Relaxed structures: ScInTe3

In ScInTe3, every Te atom was replaced by S or Se. Each began in the structure of ScInTe3, and the atoms and the lattice relaxed within its symmetry.

ScInS3 (P3m1), unstable to distortion according to a learned potential, relaxed in r2SCAN+D3(BJ):
{"group": "P3m1", "cell": {"a": 3.909, "c": 9.164}, "sites": [["In", "1c", "2/3", "1/3", 0.1711], ["S", "1a", 0, 0, 0.0395], ["S", "1b", "1/3", "2/3", 0.3461], ["S", "1c", "2/3", "1/3", 0.7062], ["Sc", "1b", "1/3", "2/3", 0.6048]]}

ScInS3 (P3m1), unstable to distortion according to a learned potential, relaxed in PBE+D3(BJ):
{"group": "P3m1", "cell": {"a": 3.908, "c": 9.048}, "sites": [["In", "1c", "2/3", "1/3", 0.1691], ["S", "1a", 0, 0, 0.0335], ["S", "1b", "1/3", "2/3", 0.3465], ["S", "1c", "2/3", "1/3", 0.7104], ["Sc", "1b", "1/3", "2/3", 0.6081]]}

ScInSe3 (P3m1), unstable to distortion according to a learned potential, relaxed in r2SCAN+D3(BJ):
{"group": "P3m1", "cell": {"a": 4.056, "c": 9.721}, "sites": [["In", "1c", "2/3", "1/3", 0.172], ["Sc", "1b", "1/3", "2/3", 0.602], ["Se", "1a", 0, 0, 0.0369], ["Se", "1b", "1/3", "2/3", 0.3459], ["Se", "1c", "2/3", "1/3", 0.7108]]}

ScInSe3 (P3m1), unstable to distortion according to a learned potential, relaxed in PBE+D3(BJ):
{"group": "P3m1", "cell": {"a": 4.047, "c": 9.621}, "sites": [["In", "1c", "2/3", "1/3", 0.1698], ["Sc", "1b", "1/3", "2/3", 0.6048], ["Se", "1a", 0, 0, 0.0302], ["Se", "1b", "1/3", "2/3", 0.3462], ["Se", "1c", "2/3", "1/3", 0.7166]]}
